Relaxed structures: amorphous SiO2/HfO2 with an oxide layer of 50% Ga and 50% Te

Each slab has the added oxide between SiO2 below and HfO2 above. Learned potentials melted, quenched and relaxed it. DFT then relaxed only its middle, for up to 12 steps.

A slab (Ga4Hf24O110Si24Te4), relaxed in r2SCAN:
166
Lattice="10.5 0 0 0 10.5 0 0 0 30" pbc="T T F"
O 2.502 4.258 5.403
O 5.231 5.897 5.625
O 10.445 3.09 5.821
Si 3.899 4.96 6.052
O 7.493 2.953 6.247
O 7.966 6.501 6.282
Si 1.437 3.488 6.416
O 4.702 3.563 6.38
Si 9.06 3.06 6.762
Si 6.396 6.218 6.769
O 0.376 6.528 6.794
O 3.147 6.063 7.025
O 2.119 2.193 7.08
Si 6.14 3.351 7.129
Si 9.309 6.097 7.164
O 9.16 4.525 7.406
O 5.918 7.503 7.625
O 6.425 4.864 7.706
Si 1.668 5.991 7.715
O 9.197 1.808 7.795
O 1.319 4.409 7.776
O 5.834 2.175 8.199
O 3.481 0.656 8.445
O 5.696 10.062 8.363
Si 2.323 1.757 8.632
O 9.209 6.753 8.613
Si 6.169 8.598 8.784
Si 5.029 0.92 8.863
O 7.749 8.847 8.975
O 0.892 1.212 9.154
O 1.892 6.64 9.195
Si 9.854 1.72 9.277
O 3.027 2.807 9.685
Si 8.854 7.889 9.691
O 9.605 3.15 10.033
O 10.152 8.818 10.046
O 5.399 8.215 10.147
O 9.2 0.67 10.302
O 5.095 1.24 10.436
Si 1.463 6.195 10.722
Si 4.098 2.433 10.889
O 0.135 5.284 10.933
O 8.307 7.24 11.057
Si 10.063 10.05 11.115
O 5.002 3.71 11.24
Si 10.234 3.774 11.384
O 1.037 0.163 11.536
O 2.554 5.301 11.559
O 1.377 7.547 11.614
Si 5.216 7.928 11.724
O 0.964 2.807 11.766
O 5.134 6.312 11.827
O 3.247 1.75 12.081
O 3.769 8.559 12.221
Si 1.672 1.465 12.261
Si 5.281 4.812 12.388
Ga 8.1 8.277 12.535
O 9.273 9.67 12.463
O 6.323 8.56 12.693
O 9.376 3.733 12.787
Si 2.361 8.044 12.79
O 6.637 4.617 13.194
Si 2.659 5.222 13.182
O 4.088 4.563 13.5
O 1.49 9.056 13.691
O 2.649 6.759 13.793
O 1.546 1.217 13.866
O 1.466 4.484 13.95
O 8.591 7.555 14.207
Si 9.081 3.442 14.337
O 8.136 2.058 14.482
O 5.737 0.805 14.616
Si 1.642 10.329 14.676
Ga 6.67 4.998 14.961
O 8.451 4.607 15.21
Si 6.712 1.84 15.328
O 10.287 2.817 15.388
O 2.95 10.036 15.497
O 5.95 3.26 15.63
Ga 1.44 3.707 15.551
Te 9.731 7.998 15.589
O 6.124 6.549 15.693
O 0.375 10.35 15.678
Ga 4.634 10.449 15.715
O 2.842 2.659 16.063
Hf 9.355 1.035 16.272
O 4.104 5.024 16.27
O 8.576 9.411 16.284
Te 3.021 6.462 16.59
O 7.391 1.223 16.667
O 1.47 5.284 16.751
O 8.8 6.908 16.805
O 5.343 9.152 16.838
Hf 6.937 7.791 16.928
Te 4.29 3.141 17.167
O 4.531 1.103 17.262
O 9.66 1.259 18.208
O 3.052 6.377 18.497
O 2.784 3.557 18.637
O 6.912 6.57 18.555
O 7.213 3.791 18.672
O 3.261 8.979 18.745
Hf 5.072 10.173 18.709
O 10.217 3.956 18.76
O 6.926 9.067 18.765
O 10.296 6.45 18.85
Hf 8.501 5.295 19.02
O 10.196 9.319 19.05
Hf 1.368 5.195 19.08
Te 1.761 10.363 19.151
Hf 8.403 10.465 19.283
O 6.434 0.999 19.416
O 3.523 0.814 19.692
O 1.233 1.396 20.337
Hf 10.14 2.647 20.272
Hf 6.832 2.76 20.27
Hf 3.104 2.64 20.397
Hf 3.389 7.655 20.352
Hf 6.68 7.685 20.367
Hf 10.229 7.792 20.36
O 8.573 1.453 20.62
O 5.014 6.604 20.564
O 1.581 6.657 20.567
O 8.473 6.652 20.584
O 4.944 3.426 20.705
O 5.051 9.172 20.688
O 1.631 9.252 20.744
O 1.452 3.937 20.797
O 8.544 4.038 20.808
O 8.451 9.185 20.867
O 3.246 2.791 22.468
O 6.748 2.794 22.466
O 10.248 2.791 22.467
O 3.247 8.042 22.47
O 6.751 8.043 22.469
O 10.25 8.042 22.469
O 3.252 0.067 22.664
O 6.752 0.069 22.661
O 10.252 0.067 22.663
O 3.253 5.318 22.663
O 6.753 5.32 22.661
O 10.254 5.319 22.664
Hf 1.502 4.203 22.953
Hf 5.003 4.205 22.951
Hf 8.503 4.205 22.951
Hf 1.501 9.454 22.955
Hf 5.002 9.455 22.953
Hf 8.502 9.455 22.954
Hf 6.753 1.541 24.05
Hf 3.253 1.54 24.052
Hf 10.252 1.54 24.051
Hf 3.254 6.788 24.054
Hf 6.754 6.789 24.053
Hf 10.254 6.79 24.054
O 1.499 2.833 24.426
O 5 2.834 24.422
O 8.5 2.834 24.423
O 1.499 8.083 24.429
O 5 8.084 24.425
O 8.502 8.084 24.427
O 1.503 0.392 24.478
O 5.004 0.393 24.476
O 8.502 0.393 24.477
O 1.505 5.641 24.478
O 5.005 5.643 24.477
O 8.504 5.643 24.477

A slab (Ga4Hf24O110Si24Te4), relaxed in r2SCAN:
166
Lattice="10.5 0 0 0 10.5 0 0 0 29" pbc="T T F"
O 4.016 4.548 5.14
O 9.2 5.596 5.212
O 5.059 8.904 5.221
O 6.581 5.103 5.346
O 1.372 5.433 5.26
O 3.246 7.139 5.32
O 7.426 7.683 5.386
O 5.934 2.507 5.504
O 7.062 10.428 5.458
O 8.515 2.015 5.607
O 2.529 9.743 5.598
Si 2.9 5.617 5.728
O 0.161 3.307 5.78
Si 5.436 4.038 5.812
Si 7.759 6.128 5.795
O 0.315 0.647 5.91
Si 0.003 4.905 5.933
Si 3.629 8.592 5.892
Si 6.535 8.962 5.887
Si 7.073 1.446 6.038
Si 9.963 1.967 6.31
Si 1.467 10.311 6.683
O 5.168 4.098 7.427
O 2.956 5.472 7.353
O 7.894 6.068 7.406
O 0.84 8.974 7.402
O 10.377 5.223 7.532
O 3.792 8.636 7.528
O 6.391 8.9 7.526
O 7.075 1.338 7.656
O 2.117 0.875 7.757
O 9.82 1.981 7.93
O 5.305 6.587 7.886
O 4.625 1.343 8.236
Si 4.356 5.309 8.151
Si 5.158 8.145 8.269
Si 9.157 5.873 8.385
O 9.65 7.348 8.822
Si 0.037 8.697 8.83
Si 6.089 1.659 8.869
O 9.604 10.02 8.948
Si 3.21 1.097 8.967
Si 9.804 1.088 9.268
O 6.485 3.119 9.472
O 8.595 4.943 9.595
O 3.961 5.243 9.687
O 4.956 8.308 9.845
O 3.103 2.419 9.93
O 3.339 10.351 10.005
O 6.173 0.622 10.1
O 0.629 1.343 10.184
O 8.601 1.526 10.233
O 0.894 8.555 10.198
Si 7.345 4.193 10.333
O 6.26 5.234 10.88
Si 4.106 9.205 10.897
Si 4.66 5.303 11.14
Si 3.417 2.6 11.525
Si 5.86 0.672 11.686
O 7.984 3.51 11.665
Si 0.776 1.278 11.812
Si 8.442 1.966 11.788
O 2.921 8.576 11.777
Si 1.308 8.741 11.77
O 3.884 4.095 11.916
O 4.693 1.732 12.008
O 4.443 6.603 12.015
O 5.22 9.722 11.981
O 0.947 10.252 12.242
O 2.035 2.184 12.279
O 7.25 1.061 12.451
O 9.884 1.801 12.5
O 0.679 7.748 12.863
Te 9.5 5.83 13.124
O 8.061 7.014 13.174
Ga 4.208 6.539 13.77
O 9.012 4.326 14.125
O 2.545 6.367 14.379
O 5.737 6.422 14.637
Ga 1.081 7.612 14.801
Hf 7.241 7.931 14.841
O 10.081 6.448 14.87
O 5.805 9.34 15.049
O 1.005 9.427 15.187
O 8.701 9.359 15.282
Te 10.108 10.476 15.812
Ga 9.485 4.751 15.941
O 4.25 4.287 16.038
Te 6.192 0.402 16.145
O 4.546 1.285 16.091
O 0.734 4.226 16.316
Hf 2.546 5.429 16.292
O 7.358 7.029 16.479
O 7.792 4.343 16.568
Hf 5.869 5.696 16.709
O 1.484 7.156 16.655
O 4.15 6.852 16.786
Hf 4.34 2.723 17.58
O 5.858 9.821 17.729
O 10.297 10.07 17.651
O 6.4 1.796 17.8
O 2.421 1.966 17.853
O 9.53 2.168 17.956
O 9.636 7.643 18.039
O 2.727 9.623 18.031
O 5.787 4.19 18.145
O 2.622 4.469 18.066
Hf 4.438 8.299 18.311
Hf 0.808 3.169 18.351
Hf 7.824 3.281 18.381
O 9.601 4.806 18.36
Hf 1.079 8.299 18.381
O 5.803 6.792 18.74
O 2.886 7.363 19.141
O 4.398 1.589 19.392
Te 9.296 6.403 19.407
Hf 2.603 0.543 19.468
Hf 6.222 0.453 19.603
Hf 9.549 0.531 19.58
O 0.813 1.581 19.727
O 7.869 1.727 19.841
Ga 5.914 5.308 19.82
Hf 2.483 5.531 19.763
O 0.659 6.717 19.757
O 7.567 4.431 20.034
O 4.527 9.534 20.03
O 0.804 9.573 20.019
O 7.883 9.724 20.004
O 1.018 4.163 20.087
O 4.251 4.586 20.174
O 2.58 0.32 21.744
O 6.083 0.319 21.742
O 9.579 0.319 21.747
O 2.581 5.568 21.732
O 6.083 5.569 21.732
O 9.581 5.568 21.731
O 2.581 3.039 21.931
O 6.079 3.04 21.932
O 9.58 3.04 21.933
O 2.581 8.294 21.936
O 6.08 8.292 21.935
O 9.581 8.293 21.937
Hf 0.831 4.154 22.213
Hf 4.33 4.153 22.215
Hf 7.829 4.155 22.214
Hf 0.831 9.407 22.229
Hf 4.332 9.405 22.226
Hf 7.831 9.406 22.227
Hf 2.58 1.57 23.326
Hf 6.08 1.568 23.325
Hf 9.579 1.572 23.327
Hf 2.58 6.815 23.318
Hf 6.08 6.815 23.318
Hf 9.58 6.814 23.318
O 0.831 0.274 23.703
O 4.335 0.271 23.7
O 7.829 0.273 23.703
O 0.831 2.716 23.743
O 4.329 2.713 23.746
O 7.828 2.715 23.744
O 0.83 5.519 23.688
O 4.332 5.519 23.689
O 7.833 5.52 23.688
O 0.831 7.96 23.747
O 4.329 7.96 23.748
O 7.828 7.96 23.747

A slab (Ga4Hf24O110Si24Te4), relaxed in r2SCAN:
166
Lattice="10.5 0 0 0 10.5 0 0 0 29" pbc="T T F"
O 6.726 3.791 5.004
O 4.233 2.712 5.074
O 1.91 1.123 5.463
O 9.252 4.657 5.5
Si 5.255 3.833 5.689
O 4.84 5.424 5.668
O 0.233 6.815 5.817
O 0.331 9.541 5.839
Si 3.357 1.663 5.99
Si 7.985 3.82 6.032
O 4.16 0.255 6.218
O 8.543 8.26 6.292
O 8.288 2.269 6.35
Si 10.364 5.351 6.455
Si 10.164 8.204 6.452
Si 1.011 0.326 6.565
O 1.026 4.237 6.598
O 6.202 9.382 6.691
O 4.175 7.852 6.824
Si 4.406 6.244 7.033
Si 4.647 9.438 7.071
O 10.489 1.35 7.27
O 2.946 2.609 7.271
O 5.408 3.419 7.285
Si 7.622 9.087 7.345
O 7.623 4.59 7.422
O 3.037 5.492 7.424
Si 8.918 1.454 7.588
Si 2.288 4.052 7.599
O 8.337 10.475 7.682
O 1.908 10.267 7.789
O 9.9 5.67 7.987
O 10.433 8.205 8.066
O 5.475 5.844 8.242
Si 6.268 4.406 8.275
O 4.267 9.809 8.612
O 7.386 8.302 8.73
O 8.599 2.178 8.986
Si 10.288 6.881 8.993
Si 2.807 10.37 9.147
O 1.986 3.91 9.173
O 2.51 1.353 9.711
O 6.621 3.8 9.75
O 1.077 6.664 9.964
O 9.139 7.209 10.126
Si 7.997 2.978 10.217
Si 7.943 8.268 10.229
Si 2.317 2.831 10.339
O 2.595 9.446 10.471
O 7.928 9.887 10.623
O 9.123 3.976 10.726
O 3.704 3.098 11.094
O 5.087 10.038 11.186
O 1.057 2.999 11.346
O 7.593 1.973 11.398
O 6.906 7.981 11.492
Si 1.047 6.629 11.614
O 4.272 7.701 11.629
Si 3.728 9.219 11.643
Si 6.601 9.623 11.602
Si 10.302 3.918 11.856
Ga 4.99 3.639 12.128
O 0.049 5.484 12.088
O 0.444 8.051 12.166
O 2.437 6.144 12.269
O 5.003 5.326 12.559
Si 3.954 6.539 12.7
Si 7.212 1.56 12.916
O 6.784 10.479 12.951
O 3.127 9.565 13.1
O 5.949 2.572 13.208
O 9.803 3.337 13.226
Te 0.504 9.399 13.532
O 8.318 1.485 14.063
O 4.04 7.049 14.235
O 9.272 9.283 14.259
Te 7.922 7.167 14.796
O 1.282 8.294 14.797
Te 2.998 1.38 14.875
O 1.186 1.783 14.956
Ga 3.133 8.524 15.005
Hf 9.809 2.771 15.108
O 6.823 8.659 15.091
O 6.561 5.957 15.286
Hf 7.874 10.401 15.562
O 6.239 1.09 15.697
O 3.075 10.247 15.747
O 7.913 3.457 15.816
Te 6.146 3.016 15.856
O 10.248 4.434 16.038
Ga 5.05 6.517 16.17
O 9.345 1.14 16.305
O 8.854 7.493 16.378
O 3.633 2.174 16.454
O 3.795 7.804 16.613
O 4.386 4.882 16.793
O 7.976 9.961 17.621
O 6.05 2.622 17.771
O 5.915 7.035 17.832
O 0.491 2.606 17.971
Hf 10.123 4.677 17.951
O 0.459 6.664 17.991
O 1.917 4.661 18.1
Si 3.555 4.705 18.146
O 5.161 9.946 18.146
Hf 4.412 1.292 18.187
Hf 9.458 8.026 18.207
O 0.085 9.833 18.167
Hf 9.534 1.17 18.327
Ga 4.441 8.161 18.381
O 8.69 3.234 18.621
O 8.595 5.983 18.638
O 3.71 3.268 18.959
O 2.711 0.929 19.125
O 3.687 5.995 19.144
O 2.769 8.383 19.192
Hf 6.836 9.896 19.429
Hf 1.704 2.853 19.491
Hf 1.731 6.502 19.519
Hf 6.88 6.511 19.501
Hf 7.015 2.863 19.585
O 8.077 8.286 19.646
Hf 1.485 9.858 19.594
O 8.073 1.014 19.724
O 5.574 1.266 19.962
O 0.545 4.646 20.045
O 6.14 4.662 19.968
O 0.374 1.189 20.062
O 0.371 8.106 20.075
O 5.563 8.203 20.06
O 1.603 2.929 21.683
O 6.853 2.932 21.682
O 1.6 6.42 21.684
O 6.852 6.422 21.684
O 1.599 9.921 21.68
O 6.848 9.925 21.679
O 4.325 2.922 21.883
O 9.574 2.924 21.877
O 4.323 6.42 21.883
O 9.573 6.423 21.88
O 4.32 9.918 21.877
O 9.572 9.924 21.871
Hf 0.186 1.173 22.163
Hf 5.434 1.17 22.164
Hf 0.189 4.673 22.167
Hf 5.44 4.672 22.17
Hf 0.186 8.172 22.163
Hf 5.435 8.17 22.166
Hf 2.85 2.919 23.27
Hf 8.101 2.922 23.267
Hf 2.849 6.417 23.272
Hf 8.101 6.423 23.269
Hf 2.848 9.916 23.267
Hf 8.1 9.922 23.262
O 1.552 1.174 23.636
O 6.804 1.176 23.636
O 1.556 4.672 23.645
O 6.807 4.675 23.646
O 1.552 8.169 23.639
O 6.804 8.177 23.637
O 3.993 1.165 23.69
O 9.245 1.17 23.688
O 3.998 4.668 23.696
O 9.248 4.671 23.69
O 3.994 8.17 23.694
O 9.245 8.176 23.688

A slab (Ga4Hf24O110Si24Te4), relaxed in r2SCAN:
166
Lattice="10.5 0 0 0 10.5 0 0 0 29" pbc="T T F"
O 4.544 0.043 5.14
O 7.251 0.693 5.056
O 0.292 7.362 5.087
O 1.915 9.595 5.211
O 9.718 9.804 5.172
O 3.735 7.748 5.281
O 5.562 2.706 5.53
O 0.119 4.393 5.504
Si 5.759 1.071 5.693
Si 0.486 8.895 5.656
Si 3.477 9.357 5.662
Si 8.717 0.44 5.788
O 9.642 1.796 5.786
O 4.323 5.068 5.786
Si 0.344 5.976 5.983
Si 3.5 6.407 6.243
Si 5.507 4.121 6.402
Si 10.071 3.192 6.499
O 6.832 5.11 6.533
O 1.92 6.02 6.461
O 9.479 6.137 6.913
O 5.866 0.78 7.289
O 8.721 3.647 7.263
O 0.529 8.757 7.29
O 3.595 9.379 7.29
O 8.28 10.356 7.259
Si 8.234 5.179 7.4
O 0.654 3.058 7.715
O 4.152 6.838 7.67
O 6.113 8.684 7.676
O 5.189 3.599 7.91
Si 6.819 10.139 7.943
Si 4.563 8.34 8.094
O 0.574 0.648 8.286
Si 0.458 9.596 8.662
O 7.867 5.641 8.906
Si 0.768 2.097 9.006
Si 5.367 3.306 9.473
O 6.938 10.248 9.543
O 4.341 8.699 9.617
O 9.688 9.117 9.558
O 1.723 9.246 9.623
O 2.105 2.551 9.807
O 6.953 3.364 9.859
O 4.608 1.964 9.967
O 10.079 2.115 10.123
O 4.658 4.489 10.335
Si 7.719 4.76 10.258
O 9.206 4.446 10.801
Si 3.244 2.024 10.867
Si 6.89 10.034 11.14
Si 4.399 8.362 11.175
Si 9.692 8.878 11.173
Si 1.935 9.7 11.168
O 2.708 0.579 11.291
O 4.549 6.816 11.342
Si 9.725 3.031 11.401
O 6.825 5.514 11.379
Si 5.206 5.408 11.552
O 9.882 7.325 11.605
O 5.691 9.119 11.725
O 8.275 9.409 11.706
O 6.641 0.958 11.781
O 0.446 9.728 11.814
O 2.957 8.657 11.867
O 3.522 2.74 12.292
O 0.549 3.206 12.348
O 8.617 2.479 12.407
Te 0.761 6.403 12.667
Si 7.19 1.913 12.936
O 6.083 3.059 13.027
O 4.61 4.99 12.992
Si 4.541 3.404 13.394
O 9.831 5.302 13.549
O 0.929 7.587 14.004
Te 0.286 3.756 14.202
O 7.429 1.238 14.337
O 1.817 4.721 14.258
O 4.199 3.102 14.915
Te 9.292 8.486 15.248
Te 3.737 6.78 15.379
O 0.223 9.677 15.525
O 4.668 8.405 15.587
O 8.107 9.626 16.105
O 4.98 5.593 16.212
Hf 7.593 1.059 16.288
Ga 4.927 3.734 16.489
O 9.279 2.015 16.634
O 9.475 7.287 16.661
O 2.531 7.066 16.762
Ga 4.347 9.727 16.866
O 2.73 0.126 16.953
O 5.721 0.4 16.989
O 6.483 2.861 16.99
Ga 1.092 9.884 17.071
O 4.032 3.204 18.116
Ga 9.71 2.067 18.389
O 0.864 3.162 18.428
O 0.803 8.556 18.35
O 4.384 8.565 18.391
O 0.577 0.633 18.475
O 7.794 0.929 18.587
O 7.656 5.9 18.622
O 7.613 8.441 18.592
Hf 5.865 1.754 18.688
O 0.659 5.99 18.68
Hf 9.358 7.166 18.714
Hf 2.411 1.874 18.841
O 4.222 6.027 18.768
Hf 2.41 7.108 18.825
O 4.153 0.781 18.983
Hf 5.99 7.223 19.017
O 9.226 3.324 19.707
O 6.017 3.399 19.917
Hf 0.684 4.481 20.007
Hf 4.199 4.498 20.048
Hf 7.719 4.571 20.137
Hf 0.632 9.777 20.135
Hf 7.779 9.885 20.066
O 9.503 8.522 20.213
Hf 4.212 9.697 20.185
O 2.548 3.299 20.279
O 2.484 8.565 20.257
O 2.269 0.624 20.538
O 6.056 0.589 20.535
O 2.41 5.791 20.516
O 5.914 8.557 20.47
O 9.487 0.519 20.606
O 9.439 5.774 20.551
O 5.968 5.854 20.599
O 0.701 4.666 22.223
O 4.2 4.664 22.221
O 7.698 4.667 22.224
O 0.702 9.917 22.22
O 4.199 9.913 22.222
O 7.698 9.916 22.219
O 0.701 1.943 22.416
O 4.2 1.94 22.417
O 7.699 1.942 22.415
O 0.699 7.191 22.415
O 4.2 7.189 22.416
O 7.699 7.191 22.416
Hf 2.449 0.826 22.707
Hf 5.949 0.826 22.706
Hf 9.45 0.829 22.703
Hf 2.448 6.075 22.705
Hf 5.948 6.075 22.707
Hf 9.448 6.077 22.707
Hf 0.701 3.412 23.807
Hf 4.2 3.41 23.805
Hf 7.7 3.411 23.807
Hf 0.701 8.662 23.803
Hf 4.2 8.659 23.805
Hf 7.7 8.662 23.803
O 2.45 2.262 24.234
O 5.95 2.261 24.233
O 9.45 2.263 24.231
O 2.45 4.703 24.178
O 5.947 4.702 24.179
O 9.449 4.705 24.18
O 2.449 7.511 24.23
O 5.95 7.511 24.232
O 9.45 7.514 24.231
O 2.449 9.952 24.179
O 5.95 9.953 24.178
O 9.449 9.955 24.173

A slab (Ga4Hf24O110Si24Te4), relaxed in r2SCAN:
166
Lattice="10.5 0 0 0 10.5 0 0 0 29" pbc="T T F"
O 6.674 5.241 5.12
O 9.338 4.465 5.261
O 8.583 6.984 5.349
O 5.724 2.921 5.364
O 5.652 0.36 5.494
O 0.932 2.723 5.637
O 3.814 4.537 5.575
O 0.122 8.522 5.592
O 7.84 9.416 5.588
Si 8.158 5.497 5.75
O 5.369 8.294 5.74
O 1.144 0.239 5.835
Si 5.435 4.437 5.819
O 3.397 1.702 5.927
O 3.029 6.829 5.956
Si 9.041 8.372 6.006
Si 5.002 1.686 6.11
Si 0.051 3.935 6.214
Si 6.322 9.556 6.154
Si 1.845 1.586 6.337
O 1.177 5.092 6.437
Si 1.333 9.261 6.438
Si 2.759 5.348 6.538
O 2.973 9.179 6.481
Si 4.019 7.942 6.572
O 5.596 4.886 7.381
O 8.157 5.403 7.377
O 9.838 3.473 7.609
O 8.956 8.503 7.628
O 5.412 1.902 7.655
O 6.14 9.698 7.772
O 1.737 1.59 7.957
O 4.577 7.365 8.008
O 0.969 8.95 7.995
O 3.217 5.222 8.12
Si 8.679 4.283 8.427
Si 4.744 5.787 8.434
Si 9.995 9.21 8.64
O 9.903 0.354 8.69
O 7.448 3.324 8.886
Si 6.104 2.415 9.041
Si 0.767 1.13 9.168
Si 5.732 10.182 9.237
O 4.119 10.427 9.198
O 9.333 5.287 9.564
O 6.559 1.004 9.683
O 5.402 5.811 9.891
O 9.846 8.188 9.914
O 4.949 3.099 9.976
O 1.674 0.158 10.127
O 0.205 2.332 10.077
Si 9.259 6.712 10.386
O 6.006 9.146 10.444
Si 3.226 10.493 10.55
O 7.696 6.996 10.685
O 2.385 3.349 10.987
Si 3.92 2.854 11.239
Si 6.333 6.244 11.166
O 3.786 1.241 11.427
Si 0.937 2.778 11.44
O 3.561 9.154 11.425
O 10.16 6.47 11.727
Si 5.131 8.844 11.777
O 6.84 5.007 12.024
O 5.456 7.287 12.092
O 0.037 3.879 12.165
O 1.076 1.495 12.435
O 4.358 3.66 12.56
O 6.663 2.028 12.666
O 8.226 10.238 12.66
Si 10.472 5.338 12.842
Ga 6.113 3.74 13.039
O 5.509 9.772 13.065
O 1.515 5.6 13.47
Te 9.036 8.879 13.528
Si 0.95 0.763 13.856
O 0.256 9.707 13.881
Te 6.431 0.709 13.956
O 9.415 5.404 14.021
O 2.345 0.329 14.501
O 4.846 1.444 14.722
O 10.47 1.604 14.801
O 6.564 3.995 14.833
Te 2.316 4.448 14.764
O 8.615 9.402 15.351
O 0.258 7.487 15.506
O 0.71 4.196 15.721
Hf 3.708 0.348 15.991
O 2.934 5.739 15.959
Hf 9.829 5.86 15.969
O 7.827 6.246 16.181
O 5.544 9.72 16.162
Te 6.304 5.162 16.254
Hf 0.246 9.323 16.274
Ga 0.32 2.254 16.46
O 2.256 2.093 16.573
O 2.263 9.484 16.864
Hf 7.288 9.602 17.033
O 10.343 0.608 17.36
O 9.571 3.29 17.471
O 7.405 0.92 17.56
O 6.872 3.96 17.605
O 9.469 8.559 17.618
O 4.192 0.984 17.902
O 4.231 4.179 17.949
O 10.28 5.84 17.894
O 4.17 7.606 17.948
Hf 2.993 5.912 18.051
Ga 7.999 2.512 18.257
Hf 2.831 2.623 18.438
Ga 2.698 8.905 18.612
O 1.784 4.422 18.76
O 1.693 7.26 18.788
O 6.433 9.289 18.888
O 6.499 6.011 19.225
Hf 10.349 4.252 19.258
Hf 10.252 7.686 19.325
Hf 10.39 0.532 19.438
Hf 5.435 0.682 19.434
O 1.215 2.057 19.372
O 1.147 9.533 19.433
O 6.538 2.405 19.533
Hf 5.559 4.242 19.481
Hf 5.409 7.607 19.511
O 9.165 2.451 19.826
O 4.021 5.884 19.917
O 4.012 9.455 19.889
O 4.096 2.386 19.991
O 9.384 5.921 20.041
O 9.165 9.424 19.996
O 5.177 0.662 21.568
O 10.429 0.67 21.572
O 5.171 4.165 21.563
O 10.422 4.179 21.569
O 5.179 7.66 21.571
O 10.431 7.684 21.58
O 2.648 0.668 21.765
O 7.898 0.669 21.768
O 2.642 4.168 21.756
O 7.894 4.174 21.763
O 2.649 7.671 21.768
O 7.901 7.673 21.775
Hf 3.758 2.419 22.045
Hf 9.008 2.423 22.049
Hf 3.762 5.917 22.046
Hf 9.012 5.923 22.059
Hf 3.764 9.418 22.051
Hf 9.017 9.423 22.063
Hf 1.175 0.672 23.157
Hf 6.424 0.666 23.156
Hf 1.174 4.171 23.152
Hf 6.42 4.167 23.151
Hf 1.18 7.673 23.163
Hf 6.425 7.666 23.159
O 5.123 2.418 23.522
O 10.374 2.43 23.523
O 5.127 5.911 23.525
O 10.382 5.927 23.533
O 5.128 9.415 23.529
O 10.38 9.431 23.544
O 2.318 2.422 23.575
O 7.565 2.419 23.574
O 2.324 5.917 23.574
O 7.57 5.916 23.584
O 2.323 9.423 23.58
O 7.57 9.419 23.586
